Relaxed structures from a DFT study of these cases:
- PCl3 adsorbed on methylated amorphous SiO2 (a model of SiOCH), with 2.8 Si-CH3 and 1.4 OH per nm²
- the reaction O-H* + PCl3 → O-PCl2* + HCl on methylated amorphous SiO2 (a model of SiOCH), with 2.8 Si-CH3 and 1.4 OH per nm²

They can include metastable forms and reference structures, such as a clean host or a free molecule. Learned potentials proposed many of the starting structures, and made any amorphous part.

A slab (C4Cl3H20O56PSi29), relaxed in r2SCAN+rVV10 with the first 34 atoms held:
113
Lattice="12.0481 0 0 -0.1842 12.0409 0 0 0 30" pbc="T T F"
H 6.495 8.504 6
H 1.397 2.37 6.221
H 5.891 4.253 6.189
H 11.44 11.547 6.236
O 0.269 11.59 6.618
O 0.771 2.226 6.933
O 8.161 3.645 7.092
H 10.634 4.226 7.212
Si 6.606 3.958 7.436
Si 6.571 8.685 7.449
Si 0.771 0.764 7.654
O 7.192 10.182 7.744
H 2.94 4.14 7.884
Si 9.444 3.98 8.027
O 5.941 2.668 8.148
O 7.549 7.546 8.092
O 5.076 8.57 8.086
O 2.237 0.405 8.21
O 6.488 5.182 8.481
O 9.145 0.083 8.704
O 11.695 0.874 8.784
O 9.067 5.368 8.81
O 3.884 10.753 8.875
O 9.703 2.679 8.951
Si 7.654 6.183 8.968
Si 7.948 10.878 9
Si 3.326 0.06 9.346
Si 10.2 1.178 9.301
Si 4.285 9.267 9.312
O 8.806 9.659 9.647
O 2.968 8.441 9.835
O 6.863 11.426 10.101
O 5.329 9.28 10.562
O 2.308 11.819 10.685
Si 3.017 4.3 9.331
O 3.02 5.895 9.47
O 4.474 1.162 9.662
Si 5.367 2.513 9.67
O 4.383 3.743 9.991
O 1.799 3.606 10.149
O 7.305 6.462 10.516
Si 2.851 7.024 10.581
O 6.534 2.622 10.813
O 10.324 1.088 10.903
Si 9.203 9.477 11.21
O 1.408 6.794 11.288
O 11.723 3.268 11.538
O 10.686 10.017 11.47
O 4.134 7.037 11.588
Si 1.294 3.32 11.663
O 9.019 7.965 11.719
Si 7.095 11.465 11.715
Si 10.466 2.336 11.924
O 9.038 3.156 11.867
Si 4.97 8.405 11.921
Si 7.578 2.41 12.04
Si 7.674 7.089 11.952
Si 1.998 0.296 12.128
O 7.935 0.844 12.071
O 8.179 10.349 12.094
O 1.957 1.929 12.203
O 0.309 11.831 12.328
O 6.41 7.965 12.517
O 1.684 4.576 12.645
O 5.864 11.265 12.743
Si 1.157 6.125 12.752
Si 11.433 10.599 12.776
O 3.984 9.256 12.875
O 8.002 5.961 13.036
O 11.695 6.133 13.35
O 0.276 9.355 13.288
O 2.729 11.621 13.259
O 10.762 1.82 13.413
O 7.08 2.761 13.544
H 9.213 3.887 13.74
O 1.93 7.173 13.741
O 10.383 11.232 13.857
Si 3.349 10.286 13.957
Si 1.135 8.481 14.351
Si 5.965 11.246 14.409
Si 10.331 0.683 14.485
O 9.173 4.275 14.624
Si 8.501 5.768 14.576
H 7.041 9.102 14.71
H 8.265 10.364 14.725
O 6.25 0.724 14.927
O 8.802 1.036 14.864
Si 7.391 1.872 14.916
Si 11.302 6.483 14.931
O 2.265 9.501 14.883
O 4.517 10.746 14.95
O 9.71 6.802 14.959
C 7.258 10.116 15.051
Cl 3.301 2.657 15.303
H 6.232 5.446 15.439
O 0.058 7.854 15.382
H 11.45 4.162 15.698
C 7.098 6.043 15.729
H 6.807 7.095 15.693
O 11.303 0.719 15.777
H 0.89 5.059 16.047
C 11.847 5.117 16.038
H 7.227 10.126 16.143
H 11.315 1.489 16.351
P 2.65 1.128 16.515
C 7.235 2.777 16.503
H 6.3 3.335 16.556
H 8.067 3.447 16.697
H 7.355 5.807 16.762
H 11.519 5.288 17.066
H 7.202 2.019 17.289
Cl 4.254 0.903 17.775
Cl 1.389 2.199 17.777

A slab (C4Cl3H20O56PSi29), relaxed in r2SCAN+rVV10 with the first 34 atoms held:
113
Lattice="12.0481 0 0 -0.1842 12.0409 0 0 0 30" pbc="T T F"
H 6.495 8.504 6
H 1.397 2.37 6.221
H 5.891 4.253 6.189
H 11.44 11.547 6.236
O 0.269 11.59 6.618
O 0.771 2.226 6.933
O 8.161 3.645 7.092
H 10.634 4.226 7.212
Si 6.606 3.958 7.436
Si 6.571 8.685 7.449
Si 0.771 0.764 7.654
O 7.192 10.182 7.744
H 2.94 4.14 7.884
Si 9.444 3.98 8.027
O 5.941 2.668 8.148
O 7.549 7.546 8.092
O 5.076 8.57 8.086
O 2.237 0.405 8.21
O 6.488 5.182 8.481
O 9.145 0.083 8.704
O 11.695 0.874 8.784
O 9.067 5.368 8.81
O 3.884 10.753 8.875
O 9.703 2.679 8.951
Si 7.654 6.183 8.968
Si 7.948 10.878 9
Si 3.326 0.06 9.346
Si 10.2 1.178 9.301
Si 4.285 9.267 9.312
O 8.806 9.659 9.647
O 2.968 8.441 9.835
O 6.863 11.426 10.101
O 5.329 9.28 10.562
O 2.308 11.819 10.685
Si 3.017 4.3 9.331
O 3.018 5.894 9.471
O 4.474 1.163 9.662
Si 5.367 2.513 9.671
O 4.383 3.743 9.991
O 1.8 3.605 10.149
O 7.304 6.462 10.516
Si 2.85 7.025 10.582
O 6.534 2.622 10.815
O 10.324 1.088 10.903
Si 9.204 9.477 11.21
O 1.408 6.794 11.291
O 11.722 3.268 11.537
O 10.687 10.015 11.467
O 4.133 7.037 11.589
Si 1.294 3.321 11.664
O 9.019 7.964 11.718
Si 7.095 11.464 11.715
Si 10.467 2.335 11.925
O 9.039 3.154 11.871
Si 4.97 8.405 11.921
Si 7.578 2.409 12.042
Si 7.674 7.089 11.952
Si 1.999 0.297 12.128
O 7.936 0.844 12.07
O 8.18 10.349 12.094
O 1.957 1.93 12.204
O 0.31 11.831 12.326
O 6.41 7.965 12.517
O 1.682 4.577 12.645
O 5.866 11.264 12.744
Si 1.155 6.125 12.754
Si 11.435 10.597 12.773
O 3.984 9.256 12.875
O 8.001 5.959 13.033
O 0.282 9.354 13.281
O 2.73 11.622 13.259
O 10.768 1.817 13.412
O 11.693 6.135 13.351
O 7.081 2.757 13.547
H 9.212 3.887 13.732
O 1.929 7.172 13.745
O 10.386 11.227 13.855
Si 3.349 10.287 13.957
Si 1.135 8.482 14.35
Si 5.967 11.242 14.41
Si 10.337 0.679 14.483
O 9.182 4.276 14.616
Si 8.501 5.765 14.573
H 7.055 9.099 14.683
H 8.268 10.37 14.748
O 6.256 0.719 14.933
O 8.807 1.03 14.859
Si 7.397 1.867 14.918
Si 11.299 6.487 14.932
O 2.266 9.502 14.883
O 9.706 6.804 14.959
C 7.258 10.106 15.05
O 4.518 10.746 14.95
Cl 3.361 2.683 15.289
H 6.245 5.401 15.443
O 0.055 7.859 15.38
H 11.424 4.174 15.729
C 7.093 6.028 15.721
H 6.771 7.07 15.66
O 11.309 0.712 15.775
H 0.889 5.05 16.026
C 11.847 5.127 16.044
H 7.206 10.093 16.141
H 11.35 1.493 16.331
P 2.683 1.153 16.485
C 7.253 2.769 16.507
H 6.311 3.312 16.579
H 8.079 3.451 16.687
H 7.354 5.823 16.759
H 11.549 5.321 17.077
H 7.248 2.009 17.293
Cl 1.408 2.226 17.731
Cl 4.265 0.914 17.771

A slab (C4Cl3H20O56PSi29), relaxed in r2SCAN+rVV10 with the first 34 atoms held:
113
Lattice="12.0481 0 0 -0.1842 12.0409 0 0 0 30" pbc="T T F"
H 6.495 8.504 6
H 1.397 2.37 6.221
H 5.891 4.253 6.189
H 11.44 11.547 6.236
O 0.269 11.59 6.618
O 0.771 2.226 6.933
O 8.161 3.645 7.092
H 10.634 4.226 7.212
Si 6.606 3.958 7.436
Si 6.571 8.685 7.449
Si 0.771 0.764 7.654
O 7.192 10.182 7.744
H 2.94 4.14 7.884
Si 9.444 3.98 8.027
O 5.941 2.668 8.148
O 7.549 7.546 8.092
O 5.076 8.57 8.086
O 2.237 0.405 8.21
O 6.488 5.182 8.481
O 9.145 0.083 8.704
O 11.695 0.874 8.784
O 9.067 5.368 8.81
O 3.884 10.753 8.875
O 9.703 2.679 8.951
Si 7.654 6.183 8.968
Si 7.948 10.878 9
Si 3.326 0.06 9.346
Si 10.2 1.178 9.301
Si 4.285 9.267 9.312
O 8.806 9.659 9.647
O 2.968 8.441 9.835
O 6.863 11.426 10.101
O 5.329 9.28 10.562
O 2.308 11.819 10.685
Si 3.013 4.299 9.329
O 3.018 5.894 9.467
O 4.474 1.162 9.662
Si 5.365 2.515 9.669
O 4.378 3.742 9.992
O 1.794 3.603 10.143
O 7.309 6.464 10.517
Si 2.85 7.023 10.58
O 6.537 2.632 10.805
O 10.325 1.088 10.904
Si 9.199 9.486 11.215
O 1.408 6.786 11.286
O 11.724 3.261 11.545
O 10.673 10.041 11.493
O 4.134 7.034 11.585
Si 1.295 3.316 11.659
O 9.02 7.971 11.72
Si 7.09 11.472 11.714
Si 10.466 2.331 11.932
O 9.04 3.156 11.876
Si 4.971 8.401 11.919
Si 7.575 2.416 12.034
Si 7.677 7.092 11.953
Si 2.006 0.293 12.131
O 7.934 0.851 12.055
O 8.17 10.353 12.099
O 1.966 1.928 12.201
O 0.316 11.834 12.341
O 6.41 7.965 12.517
O 1.694 4.57 12.639
O 5.861 11.281 12.746
Si 1.16 6.117 12.75
Si 11.432 10.611 12.798
O 3.984 9.252 12.872
O 8.005 5.965 13.036
O 0.269 9.355 13.295
O 2.737 11.617 13.259
O 10.761 1.813 13.42
O 11.702 6.116 13.356
O 7.053 2.761 13.53
H 9.214 3.891 13.739
O 1.933 7.17 13.733
O 10.422 11.252 13.911
Si 3.353 10.28 13.958
Si 1.133 8.471 14.347
Si 5.96 11.259 14.411
Si 10.301 0.711 14.517
O 9.15 4.268 14.627
Si 8.501 5.769 14.578
H 7.042 9.127 14.72
H 8.27 10.385 14.717
O 8.747 1.007 14.814
O 6.201 0.742 14.938
Si 7.362 1.876 14.904
Si 11.309 6.463 14.94
O 2.266 9.491 14.878
O 9.719 6.793 14.96
O 4.525 10.726 14.952
Cl 3.297 2.715 15.088
C 7.266 10.141 15.053
H 6.215 5.51 15.424
O 0.068 7.838 15.384
C 7.103 6.066 15.731
H 6.853 7.129 15.723
H 11.419 4.148 15.774
O 11.069 0.931 15.917
H 12.01 0.75 15.999
H 0.893 5.023 16.029
C 11.852 5.108 16.056
H 7.244 10.158 16.145
C 7.235 2.788 16.489
H 6.366 3.446 16.508
Cl 2.196 0.204 16.698
H 8.125 3.371 16.707
H 7.351 5.794 16.757
P 3.598 1.727 16.856
H 11.57 5.324 17.089
H 7.104 2.041 17.276
Cl 2.612 2.989 18.151

A slab (C4Cl3H20O56PSi29), relaxed in r2SCAN+rVV10 with the first 34 atoms held:
113
Lattice="12.0481 0 0 -0.1842 12.0409 0 0 0 30" pbc="T T F"
H 6.495 8.504 6
H 1.397 2.37 6.221
H 5.891 4.253 6.189
H 11.44 11.547 6.236
O 0.269 11.59 6.618
O 0.771 2.226 6.933
O 8.161 3.645 7.092
H 10.634 4.226 7.212
Si 6.606 3.958 7.436
Si 6.571 8.685 7.449
Si 0.771 0.764 7.654
O 7.192 10.182 7.744
H 2.94 4.14 7.884
Si 9.444 3.98 8.027
O 5.941 2.668 8.148
O 7.549 7.546 8.092
O 5.076 8.57 8.086
O 2.237 0.405 8.21
O 6.488 5.182 8.481
O 9.145 0.083 8.704
O 11.695 0.874 8.784
O 9.067 5.368 8.81
O 3.884 10.753 8.875
O 9.703 2.679 8.951
Si 7.654 6.183 8.968
Si 7.948 10.878 9
Si 3.326 0.06 9.346
Si 10.2 1.178 9.301
Si 4.285 9.267 9.312
O 8.806 9.659 9.647
O 2.968 8.441 9.835
O 6.863 11.426 10.101
O 5.329 9.28 10.562
O 2.308 11.819 10.685
Si 3.015 4.297 9.333
O 2.988 5.89 9.486
O 4.471 1.167 9.664
Si 5.369 2.516 9.674
O 4.388 3.751 9.989
O 1.807 3.581 10.147
O 7.295 6.468 10.511
Si 2.839 7.029 10.592
O 6.532 2.625 10.825
O 10.328 1.082 10.902
Si 9.199 9.476 11.213
O 1.401 6.812 11.316
O 11.722 3.263 11.531
O 10.677 10.023 11.479
O 4.13 7.035 11.588
Si 1.291 3.317 11.66
O 9.013 7.961 11.717
Si 7.094 11.464 11.715
Si 10.471 2.326 11.927
O 9.047 3.151 11.871
Si 7.663 7.091 11.948
Si 4.964 8.404 11.919
Si 7.587 2.406 12.045
Si 2.006 0.294 12.129
O 7.942 0.841 12.06
O 8.177 10.348 12.098
O 1.951 1.93 12.225
O 0.318 11.83 12.324
O 6.405 7.97 12.517
O 1.673 4.58 12.634
O 5.868 11.267 12.748
Si 1.148 6.128 12.774
Si 11.446 10.596 12.775
O 3.97 9.252 12.867
O 7.97 5.948 13.021
O 0.305 9.348 13.252
O 2.743 11.623 13.254
O 10.785 1.804 13.409
O 11.695 6.119 13.393
O 7.105 2.743 13.557
H 9.235 3.915 13.751
O 1.928 7.163 13.774
O 10.443 11.23 13.898
Si 3.357 10.287 13.957
Si 1.135 8.488 14.349
Cl 4.18 3.183 14.355
Si 5.979 11.232 14.415
Si 10.353 0.693 14.509
O 9.188 4.317 14.628
Si 8.479 5.79 14.563
H 7.076 9.09 14.681
H 8.284 10.365 14.733
O 8.813 1.001 14.848
Si 7.414 1.848 14.931
Si 11.25 6.53 14.948
O 9.662 6.872 14.903
O 2.259 9.516 14.883
O 4.535 10.716 14.948
O 6.268 0.705 14.95
C 7.277 10.098 15.043
H 6.233 5.398 15.449
O 0.029 7.9 15.371
P 2.504 3.074 15.518
C 7.076 6.035 15.721
H 6.74 7.073 15.672
H 11.459 4.233 15.826
H 0.064 0.645 15.923
O 11.186 0.898 15.878
H 7.236 10.087 16.135
Cl 2.626 1.127 16.219
C 11.693 5.236 16.177
H 0.707 5.302 16.42
C 7.289 2.755 16.518
H 6.366 3.331 16.584
H 8.138 3.408 16.698
H 7.351 5.825 16.756
H 11.142 5.407 17.105
Cl 3.178 4.089 17.185
H 7.26 1.997 17.304

A slab (C4Cl3H20O56PSi29), relaxed in r2SCAN+rVV10 with the first 34 atoms held:
113
Lattice="12.0481 0 0 -0.1842 12.0409 0 0 0 30" pbc="T T F"
H 6.495 8.504 6
H 1.397 2.37 6.221
H 5.891 4.253 6.189
H 11.44 11.547 6.236
O 0.269 11.59 6.618
O 0.771 2.226 6.933
O 8.161 3.645 7.092
H 10.634 4.226 7.212
Si 6.606 3.958 7.436
Si 6.571 8.685 7.449
Si 0.771 0.764 7.654
O 7.192 10.182 7.744
H 2.94 4.14 7.884
Si 9.444 3.98 8.027
O 5.941 2.668 8.148
O 7.549 7.546 8.092
O 5.076 8.57 8.086
O 2.237 0.405 8.21
O 6.488 5.182 8.481
O 9.145 0.083 8.704
O 11.695 0.874 8.784
O 9.067 5.368 8.81
O 3.884 10.753 8.875
O 9.703 2.679 8.951
Si 7.654 6.183 8.968
Si 7.948 10.878 9
Si 3.326 0.06 9.346
Si 10.2 1.178 9.301
Si 4.285 9.267 9.312
O 8.806 9.659 9.647
O 2.968 8.441 9.835
O 6.863 11.426 10.101
O 5.329 9.28 10.562
O 2.308 11.819 10.685
Si 3.014 4.297 9.333
O 2.986 5.889 9.487
O 4.471 1.167 9.664
Si 5.369 2.516 9.674
O 4.387 3.751 9.989
O 1.807 3.579 10.148
O 7.295 6.468 10.511
Si 2.839 7.029 10.593
O 6.532 2.626 10.825
O 10.328 1.082 10.902
Si 9.199 9.475 11.213
O 1.401 6.813 11.318
O 11.723 3.261 11.533
O 10.678 10.021 11.479
O 4.131 7.035 11.587
Si 1.292 3.316 11.661
O 9.013 7.961 11.718
Si 7.094 11.464 11.715
Si 10.471 2.325 11.927
O 9.047 3.151 11.869
Si 7.663 7.091 11.948
Si 4.965 8.404 11.919
Si 7.588 2.406 12.044
Si 2.006 0.294 12.129
O 7.942 0.842 12.059
O 8.178 10.348 12.097
O 1.953 1.93 12.226
O 0.317 11.83 12.323
O 6.405 7.971 12.517
O 1.675 4.58 12.634
O 5.868 11.267 12.748
Si 1.15 6.127 12.776
Si 11.447 10.595 12.775
O 3.971 9.252 12.867
O 7.969 5.949 13.022
O 0.307 9.349 13.251
O 2.742 11.62 13.254
O 10.781 1.803 13.411
O 11.697 6.117 13.396
O 7.107 2.744 13.556
H 9.24 3.916 13.75
O 1.93 7.163 13.775
O 10.444 11.228 13.898
Si 3.357 10.286 13.958
Si 1.137 8.487 14.349
Cl 4.184 3.195 14.361
Si 5.978 11.235 14.415
Si 10.35 0.69 14.509
O 9.188 4.316 14.628
Si 8.481 5.79 14.563
H 7.063 9.09 14.695
H 8.282 10.358 14.724
O 8.809 0.996 14.846
O 6.263 0.708 14.948
Si 7.413 1.848 14.929
Si 11.252 6.53 14.95
O 9.664 6.872 14.901
O 2.26 9.516 14.884
O 4.536 10.716 14.948
C 7.276 10.101 15.045
H 6.228 5.425 15.45
O 0.03 7.901 15.37
P 2.506 3.08 15.523
C 7.085 6.039 15.729
H 6.772 7.085 15.703
H 11.438 4.237 15.849
H 0.055 0.637 15.928
O 11.18 0.898 15.88
H 7.244 10.102 16.137
Cl 2.62 1.128 16.206
C 11.693 5.241 16.184
H 0.71 5.294 16.411
C 7.294 2.758 16.515
H 6.387 3.359 16.571
H 8.159 3.388 16.703
H 7.362 5.803 16.757
H 11.159 5.434 17.118
Cl 3.181 4.078 17.199
H 7.236 2.001 17.301

A slab (C4Cl3H20O56PSi29), relaxed in r2SCAN+rVV10 with the first 34 atoms held:
113
Lattice="12.0481 0 0 -0.1842 12.0409 0 0 0 30" pbc="T T F"
H 6.495 8.504 6
H 1.397 2.37 6.221
H 5.891 4.253 6.189
H 11.44 11.547 6.236
O 0.269 11.59 6.618
O 0.771 2.226 6.933
O 8.161 3.645 7.092
H 10.634 4.226 7.212
Si 6.606 3.958 7.436
Si 6.571 8.685 7.449
Si 0.771 0.764 7.654
O 7.192 10.182 7.744
H 2.94 4.14 7.884
Si 9.444 3.98 8.027
O 5.941 2.668 8.148
O 7.549 7.546 8.092
O 5.076 8.57 8.086
O 2.237 0.405 8.21
O 6.488 5.182 8.481
O 9.145 0.083 8.704
O 11.695 0.874 8.784
O 9.067 5.368 8.81
O 3.884 10.753 8.875
O 9.703 2.679 8.951
Si 7.654 6.183 8.968
Si 7.948 10.878 9
Si 3.326 0.06 9.346
Si 10.2 1.178 9.301
Si 4.285 9.267 9.312
O 8.806 9.659 9.647
O 2.968 8.441 9.835
O 6.863 11.426 10.101
O 5.329 9.28 10.562
O 2.308 11.819 10.685
Si 3.012 4.298 9.33
O 3.01 5.892 9.469
O 4.474 1.163 9.662
Si 5.365 2.515 9.669
O 4.378 3.743 9.991
O 1.794 3.599 10.145
O 7.308 6.466 10.516
Si 2.85 7.024 10.58
O 6.536 2.632 10.806
O 10.323 1.086 10.904
Si 9.202 9.484 11.213
O 1.408 6.794 11.291
O 11.725 3.256 11.549
O 10.68 10.032 11.481
O 4.137 7.031 11.582
Si 1.296 3.314 11.662
O 9.019 7.971 11.722
Si 7.091 11.469 11.715
Si 10.465 2.327 11.934
O 9.04 3.153 11.877
Si 4.968 8.401 11.918
Si 7.574 2.416 12.037
Si 7.674 7.094 11.953
Si 2.009 0.294 12.132
O 7.928 0.851 12.06
O 8.18 10.358 12.098
O 1.971 1.929 12.205
O 0.318 11.834 12.339
O 6.409 7.968 12.518
O 1.69 4.573 12.637
O 5.863 11.265 12.744
Si 1.159 6.119 12.752
Si 11.439 10.604 12.785
O 3.971 9.248 12.864
O 8.001 5.966 13.036
O 0.281 9.352 13.282
O 2.74 11.619 13.261
O 10.761 1.805 13.421
O 11.7 6.124 13.355
O 7.058 2.765 13.534
H 9.212 3.891 13.739
O 1.935 7.165 13.743
O 10.421 11.234 13.901
Si 3.356 10.279 13.956
Si 1.137 8.473 14.345
Si 5.964 11.251 14.412
Si 10.304 0.693 14.508
O 9.166 4.277 14.623
Si 8.5 5.771 14.577
H 7.049 9.121 14.732
H 8.276 10.379 14.71
O 8.758 1.014 14.819
O 6.208 0.735 14.927
Si 7.363 1.871 14.906
Si 11.302 6.477 14.936
O 2.263 9.498 14.88
O 4.534 10.706 14.949
O 9.712 6.804 14.958
C 7.275 10.139 15.055
Cl 2.994 2.774 15.288
H 6.224 5.482 15.435
O 0.061 7.853 15.38
C 7.103 6.055 15.733
H 6.836 7.113 15.719
H 11.448 4.16 15.759
O 11.119 0.886 15.89
H 11.905 0.356 16.05
H 0.895 5.075 16.045
C 11.851 5.127 16.058
H 7.259 10.165 16.147
C 7.235 2.779 16.491
H 6.337 3.395 16.528
H 8.106 3.394 16.695
Cl 2.147 0.103 16.765
H 7.36 5.793 16.759
P 2.226 2.152 17.081
H 11.544 5.329 17.086
H 7.144 2.024 17.276
Cl 3.897 2.251 18.276

A slab (C4Cl2H19O56PSi29), relaxed in r2SCAN+rVV10 with the first 34 atoms held:
111
Lattice="12.0481 0 0 -0.1842 12.0409 0 0 0 30" pbc="T T F"
H 6.495 8.504 6
H 1.397 2.37 6.221
H 5.891 4.253 6.189
H 11.44 11.547 6.235
O 0.269 11.591 6.618
O 0.771 2.226 6.933
O 8.161 3.645 7.092
H 10.633 4.226 7.212
Si 6.606 3.958 7.436
Si 6.571 8.685 7.449
Si 0.771 0.764 7.654
O 7.192 10.182 7.744
H 2.94 4.14 7.884
Si 9.444 3.98 8.027
O 5.941 2.668 8.148
O 7.549 7.546 8.092
O 5.076 8.57 8.086
O 2.237 0.405 8.21
O 6.488 5.182 8.481
O 9.145 0.083 8.704
O 11.695 0.874 8.784
O 9.067 5.368 8.81
O 3.884 10.753 8.875
O 9.703 2.679 8.951
Si 7.654 6.183 8.968
Si 7.948 10.878 9.001
Si 3.326 0.06 9.346
Si 10.2 1.178 9.301
Si 4.285 9.267 9.312
O 8.806 9.659 9.647
O 2.968 8.441 9.835
O 6.863 11.426 10.101
O 5.329 9.28 10.562
O 2.308 11.819 10.685
Si 3.016 4.299 9.331
O 3.007 5.893 9.473
O 4.472 1.165 9.662
Si 5.366 2.515 9.669
O 4.386 3.748 9.989
O 1.804 3.594 10.15
O 7.307 6.463 10.517
Si 2.848 7.025 10.585
O 6.534 2.624 10.811
O 10.328 1.091 10.903
Si 9.204 9.478 11.211
O 1.408 6.796 11.299
O 11.728 3.271 11.539
O 10.687 10.018 11.47
O 4.135 7.035 11.585
Si 1.302 3.318 11.667
O 9.018 7.967 11.72
Si 7.096 11.467 11.715
Si 10.467 2.345 11.915
O 9.039 3.16 11.865
Si 4.968 8.404 11.92
Si 7.578 2.412 12.037
Si 7.672 7.09 11.954
Si 2.006 0.293 12.133
O 7.94 0.848 12.061
O 8.187 10.358 12.096
O 1.959 1.927 12.215
O 0.315 11.828 12.334
O 6.409 7.968 12.516
O 1.691 4.575 12.643
O 5.869 11.267 12.745
Si 1.16 6.121 12.762
Si 11.445 10.589 12.772
O 3.976 9.254 12.867
O 7.998 5.964 13.038
O 0.28 9.345 13.287
O 2.734 11.618 13.263
O 10.764 1.819 13.405
O 11.702 6.121 13.368
O 7.08 2.756 13.542
H 9.211 3.901 13.731
O 1.936 7.168 13.751
O 10.404 11.225 13.872
Si 3.354 10.281 13.961
Si 10.3 0.687 14.447
Si 1.139 8.474 14.358
Si 5.967 11.243 14.413
O 9.172 4.28 14.619
Si 8.501 5.773 14.579
H 7.045 9.105 14.704
H 8.275 10.36 14.739
O 8.78 1.003 14.834
O 6.231 0.725 14.929
Si 7.378 1.864 14.914
Si 11.3 6.48 14.949
O 2.268 9.498 14.883
O 4.53 10.719 14.949
O 9.71 6.81 14.955
C 7.264 10.115 15.053
H 6.235 5.452 15.445
O 0.059 7.855 15.389
C 7.104 6.044 15.736
H 6.816 7.097 15.712
O 11.244 0.876 15.776
H 11.439 4.164 15.77
H 0.872 5.081 16.11
C 11.829 5.133 16.081
H 7.228 10.117 16.145
C 7.259 2.76 16.506
H 6.338 3.338 16.572
H 8.108 3.409 16.694
H 7.366 5.799 16.765
P 11.757 11.86 16.764
H 11.487 5.331 17.099
H 7.223 1.997 17.287
Cl 10.075 10.965 17.609
Cl 0.419 1.129 18.268

A slab (C4Cl2H19O56PSi29), relaxed in r2SCAN+rVV10 with the first 34 atoms held:
111
Lattice="12.0481 0 0 -0.1842 12.0409 0 0 0 30" pbc="T T F"
H 6.495 8.504 6
H 1.397 2.37 6.221
H 5.891 4.253 6.189
H 11.44 11.547 6.236
O 0.269 11.59 6.618
O 0.771 2.226 6.933
O 8.161 3.645 7.092
H 10.634 4.226 7.212
Si 6.606 3.958 7.436
Si 6.571 8.685 7.449
Si 0.771 0.764 7.654
O 7.192 10.182 7.744
H 2.94 4.14 7.884
Si 9.444 3.98 8.027
O 5.941 2.668 8.148
O 7.549 7.546 8.092
O 5.076 8.57 8.086
O 2.237 0.405 8.21
O 6.488 5.182 8.481
O 9.145 0.083 8.704
O 11.695 0.874 8.784
O 9.067 5.368 8.81
O 3.884 10.753 8.875
O 9.703 2.679 8.951
Si 7.654 6.183 8.968
Si 7.948 10.878 9.001
Si 3.326 0.06 9.347
Si 10.2 1.178 9.301
Si 4.285 9.267 9.312
O 8.806 9.659 9.647
O 2.968 8.441 9.835
O 6.863 11.426 10.101
O 5.329 9.28 10.562
O 2.308 11.819 10.685
Si 3.018 4.299 9.331
O 3.012 5.893 9.471
O 4.472 1.164 9.662
Si 5.367 2.513 9.67
O 4.387 3.747 9.99
O 1.806 3.596 10.149
O 7.308 6.461 10.517
Si 2.848 7.024 10.583
O 6.533 2.615 10.815
O 10.33 1.093 10.903
Si 9.203 9.476 11.211
O 1.406 6.794 11.291
O 11.728 3.274 11.536
O 10.684 10.023 11.472
O 4.135 7.034 11.584
Si 1.302 3.32 11.665
O 9.019 7.964 11.718
Si 7.095 11.465 11.715
Si 10.465 2.351 11.911
O 9.035 3.162 11.857
Si 4.967 8.403 11.92
Si 7.58 2.407 12.039
Si 7.674 7.089 11.954
Si 2.006 0.294 12.133
O 7.946 0.842 12.07
O 8.18 10.349 12.094
O 1.959 1.928 12.213
O 0.315 11.829 12.337
O 6.409 7.966 12.515
O 1.692 4.577 12.642
O 5.866 11.266 12.742
Si 1.16 6.124 12.757
Si 11.433 10.6 12.778
O 3.976 9.252 12.868
O 8.001 5.966 13.041
O 0.257 9.353 13.306
O 2.737 11.619 13.26
O 10.753 1.834 13.405
O 11.703 6.119 13.366
O 7.088 2.751 13.544
O 1.932 7.179 13.739
H 9.202 3.897 13.752
O 10.383 11.249 13.858
Si 3.353 10.283 13.96
Si 1.132 8.478 14.359
Si 5.97 11.237 14.409
Si 10.304 0.702 14.454
O 9.155 4.28 14.637
Si 8.498 5.78 14.585
H 7.059 9.101 14.691
H 8.279 10.366 14.729
O 6.247 0.716 14.927
O 8.798 1.033 14.888
Si 7.377 1.872 14.927
Si 11.304 6.472 14.948
O 2.259 9.507 14.881
O 4.532 10.718 14.947
O 9.715 6.808 14.958
C 7.271 10.111 15.044
H 6.225 5.494 15.449
O 0.068 7.841 15.394
O 11.328 0.891 15.729
C 7.102 6.073 15.739
H 6.831 7.13 15.712
H 11.411 4.157 15.769
H 0.868 5.044 16.083
C 11.826 5.116 16.074
H 7.236 10.111 16.136
C 7.179 2.792 16.495
H 6.248 3.361 16.496
H 8.01 3.456 16.713
H 7.359 5.826 16.77
H 11.504 5.322 17.098
P 11.55 0.426 17.235
Cl 10.399 10.624 17.234
H 7.112 2.048 17.291
Cl 10.112 1.571 18.218
